Relaxed structures from a DFT study of the etch step HBr(g) → Br (on 1 Ge) + H (on 1 O) (HBr splitting its H-Br bond, starting over Ge and O) on bare rutile GeO2(110)

They can include metastable forms, forms that only their symmetry keeps from distorting, and reference structures, such as a clean host or a free molecule. Many lattices were held, and may come from another functional. Learned potentials proposed many of the starting structures, and made any amorphous part.

A slab (48 Ge and 96 O atoms), relaxed in r2SCAN+rVV10 with the first 72 atoms held:
144
Lattice="10.6193 0 0 3.3333 10.0826 0 0 0 27.5" pbc="T T F"
O 6.471 0.84 6
O 8.796 2.521 6
O 11.121 4.201 6
O 2.828 5.881 6
O 5.153 7.562 6
O 7.478 9.242 6
Ge 5.308 0 7.066
Ge 7.633 1.681 7.066
Ge 9.959 3.361 7.066
Ge 12.284 5.041 7.066
Ge 3.99 6.722 7.066
Ge 6.316 8.402 7.066
O 8.778 0.096 7.162
O 4.163 1.584 7.163
O 11.103 1.776 7.162
O 6.489 3.264 7.163
O 2.809 3.457 7.162
O 8.814 4.944 7.163
O 5.135 5.137 7.162
O 11.139 6.625 7.163
O 7.46 6.818 7.162
O 2.846 8.305 7.163
O 9.786 8.498 7.162
O 5.171 9.986 7.163
Ge 10.618 0 7.459
Ge 2.324 1.68 7.459
Ge 4.649 3.361 7.459
Ge 6.975 5.041 7.459
Ge 9.3 6.722 7.459
Ge 11.626 8.402 7.459
O 6.47 0.84 8.44
O 8.796 2.52 8.44
O 11.121 4.2 8.44
O 2.827 5.881 8.44
O 5.153 7.561 8.44
O 7.478 9.242 8.44
O 10.617 0 9.256
O 2.323 1.68 9.256
O 4.649 3.361 9.256
O 6.974 5.041 9.256
O 9.299 6.722 9.256
O 11.625 8.402 9.256
Ge 6.47 0.84 10.282
Ge 8.795 2.52 10.282
Ge 11.121 4.2 10.282
Ge 2.827 5.881 10.282
Ge 5.152 7.561 10.282
Ge 7.478 9.242 10.282
O 8.347 0.692 10.391
O 4.593 0.988 10.39
O 10.672 2.372 10.391
O 6.918 2.668 10.39
O 2.378 4.053 10.391
O 9.244 4.349 10.39
O 4.704 5.733 10.391
O 11.569 6.029 10.39
O 7.029 7.413 10.391
O 3.275 7.71 10.39
O 9.355 9.094 10.391
O 5.601 9.39 10.39
Ge 1.161 0.84 10.512
Ge 3.486 2.52 10.512
Ge 5.811 4.201 10.512
Ge 8.137 5.881 10.512
Ge 10.462 7.562 10.512
Ge 12.788 9.242 10.512
O 10.617 -0.001 11.677
O 2.323 1.68 11.677
O 4.649 3.36 11.677
O 6.974 5.041 11.677
O 9.3 6.721 11.677
O 11.625 8.402 11.677
O 6.47 0.841 12.249
O 8.795 2.521 12.249
O 11.12 4.202 12.249
O 2.827 5.882 12.249
O 5.152 7.563 12.249
O 7.477 9.243 12.249
Ge 5.307 0.001 13.416
Ge 7.633 1.681 13.416
Ge 9.958 3.362 13.416
Ge 12.283 5.042 13.416
Ge 3.99 6.722 13.416
Ge 6.315 8.403 13.416
O 8.74 0.149 13.536
O 4.2 1.533 13.537
O 11.065 1.829 13.536
O 6.525 3.213 13.537
O 2.771 3.51 13.536
O 8.851 4.894 13.537
O 5.097 5.19 13.536
O 11.176 6.574 13.537
O 7.422 6.871 13.536
O 2.882 8.255 13.538
O 9.747 8.551 13.536
O 5.208 9.935 13.538
Ge 10.617 0.001 13.647
Ge 2.323 1.681 13.647
Ge 4.648 3.362 13.647
Ge 6.974 5.042 13.647
Ge 9.299 6.722 13.647
Ge 11.624 8.403 13.647
O 6.47 0.841 14.674
O 8.795 2.521 14.674
O 11.121 4.202 14.674
O 2.827 5.882 14.674
O 5.152 7.563 14.674
O 7.478 9.243 14.674
O 10.615 0.002 15.492
O 2.322 1.683 15.492
O 4.648 3.363 15.491
O 6.973 5.043 15.492
O 9.298 6.724 15.492
O 11.623 8.405 15.492
Ge 6.469 0.843 16.472
Ge 8.794 2.523 16.472
Ge 11.12 4.204 16.472
Ge 2.826 5.884 16.472
Ge 5.151 7.565 16.472
Ge 7.477 9.245 16.472
O 8.308 0.746 16.772
O 4.629 0.939 16.77
O 10.634 2.427 16.771
O 6.955 2.62 16.77
O 2.34 4.108 16.771
O 9.28 4.3 16.77
O 4.665 5.788 16.771
O 11.606 5.981 16.77
O 6.991 7.468 16.771
O 3.312 7.661 16.77
O 9.316 9.149 16.771
O 5.637 9.342 16.77
Ge 1.159 0.844 16.869
Ge 3.485 2.523 16.868
Ge 5.811 4.204 16.868
Ge 8.136 5.884 16.868
Ge 10.461 7.565 16.868
Ge 12.786 9.246 16.869
O 10.616 0.003 17.94
O 2.322 1.683 17.939
O 4.648 3.363 17.939
O 6.973 5.044 17.939
O 9.299 6.724 17.939
O 11.624 8.404 17.939

A slab (1 Br, 48 Ge, 1 H and 96 O atoms), relaxed in r2SCAN+rVV10 with the first 72 atoms held:
146
Lattice="10.6193 0 0 3.3333 10.0826 0 0 0 27.5" pbc="T T F"
O 6.471 0.84 6
O 8.796 2.521 6
O 11.121 4.201 6
O 2.828 5.881 6
O 5.153 7.562 6
O 7.478 9.242 6
Ge 5.308 0 7.066
Ge 7.633 1.681 7.066
Ge 9.959 3.361 7.066
Ge 12.284 5.041 7.066
Ge 3.99 6.722 7.066
Ge 6.316 8.402 7.066
O 8.778 0.096 7.162
O 4.163 1.584 7.163
O 11.103 1.776 7.162
O 6.489 3.264 7.163
O 2.809 3.457 7.162
O 8.814 4.944 7.163
O 5.135 5.137 7.162
O 11.139 6.625 7.163
O 7.46 6.818 7.162
O 2.846 8.305 7.163
O 9.786 8.498 7.162
O 5.171 9.986 7.163
Ge 10.618 0 7.459
Ge 2.324 1.68 7.459
Ge 4.649 3.361 7.459
Ge 6.975 5.041 7.459
Ge 9.3 6.722 7.459
Ge 11.626 8.402 7.459
O 6.47 0.84 8.44
O 8.796 2.52 8.44
O 11.121 4.2 8.44
O 2.827 5.881 8.44
O 5.153 7.561 8.44
O 7.478 9.242 8.44
O 10.617 0 9.256
O 2.323 1.68 9.256
O 4.649 3.361 9.256
O 6.974 5.041 9.256
O 9.299 6.722 9.256
O 11.625 8.402 9.256
Ge 6.47 0.84 10.282
Ge 8.795 2.52 10.282
Ge 11.121 4.2 10.282
Ge 2.827 5.881 10.282
Ge 5.152 7.561 10.282
Ge 7.478 9.242 10.282
O 8.347 0.692 10.391
O 4.593 0.988 10.39
O 10.672 2.372 10.391
O 6.918 2.668 10.39
O 2.378 4.053 10.391
O 9.244 4.349 10.39
O 4.704 5.733 10.391
O 11.569 6.029 10.39
O 7.029 7.413 10.391
O 3.275 7.71 10.39
O 9.355 9.094 10.391
O 5.601 9.39 10.39
Ge 1.161 0.84 10.512
Ge 3.486 2.52 10.512
Ge 5.811 4.201 10.512
Ge 8.137 5.881 10.512
Ge 10.462 7.562 10.512
Ge 12.788 9.242 10.512
O 10.617 -0.001 11.677
O 2.323 1.68 11.677
O 4.649 3.36 11.677
O 6.974 5.041 11.677
O 9.3 6.721 11.677
O 11.625 8.402 11.677
O 2.824 5.886 12.244
O 5.151 7.563 12.249
O 7.475 9.246 12.244
O 6.495 0.85 12.255
O 8.798 2.517 12.274
O 11.105 4.179 12.255
Ge 5.317 0.007 13.393
Ge 12.274 5.033 13.393
Ge 3.991 6.716 13.414
Ge 6.32 8.399 13.414
O 4.202 1.534 13.52
Ge 7.655 1.7 13.48
O 6.519 3.22 13.549
Ge 9.932 3.346 13.481
O 2.775 3.509 13.525
O 8.846 4.902 13.548
O 5.094 5.191 13.534
O 11.174 6.572 13.521
O 7.422 6.873 13.534
O 2.888 8.255 13.541
O 9.747 8.548 13.525
O 5.205 9.929 13.541
O 8.753 0.138 13.562
Ge 2.329 1.682 13.613
O 11.07 1.813 13.562
Ge 4.649 3.362 13.645
Ge 9.298 6.722 13.645
Ge 11.621 8.396 13.613
Ge 3.332 10.08 13.634
Ge 6.975 5.041 13.65
O 6.451 0.825 14.659
O 11.142 4.215 14.659
O 2.825 5.885 14.669
O 5.153 7.562 14.673
O 7.475 9.245 14.668
O 8.793 2.524 14.756
O 2.366 1.673 15.457
O 4.633 3.373 15.494
O 6.957 5.065 15.493
O 9.293 6.74 15.494
O 11.619 8.359 15.458
O 3.354 10.051 15.527
Ge 6.466 0.828 16.449
Ge 11.134 4.201 16.449
Ge 2.828 5.888 16.465
Ge 5.155 7.56 16.466
Ge 7.472 9.244 16.465
O 8.299 0.68 16.661
Ge 1.215 0.894 16.744
O 10.699 2.414 16.661
O 6.909 2.588 16.704
O 9.324 4.333 16.704
Ge 12.721 9.208 16.745
O 4.623 0.93 16.772
Ge 8.794 2.524 16.762
O 2.352 4.108 16.764
O 4.658 5.799 16.788
O 11.616 5.984 16.771
O 6.983 7.479 16.788
O 3.31 7.688 16.77
O 9.311 9.138 16.764
O 5.612 9.351 16.771
Ge 3.508 2.535 16.875
Ge 5.824 4.183 16.859
Ge 8.151 5.865 16.86
Ge 10.442 7.546 16.875
O 10.617 0.001 17.942
O 2.321 1.673 17.914
O 6.991 5.018 17.927
O 11.633 8.403 17.915
O 4.653 3.374 17.951
O 9.286 6.723 17.951
H 10.185 0.599 18.599
Br 8.879 2.408 19.159
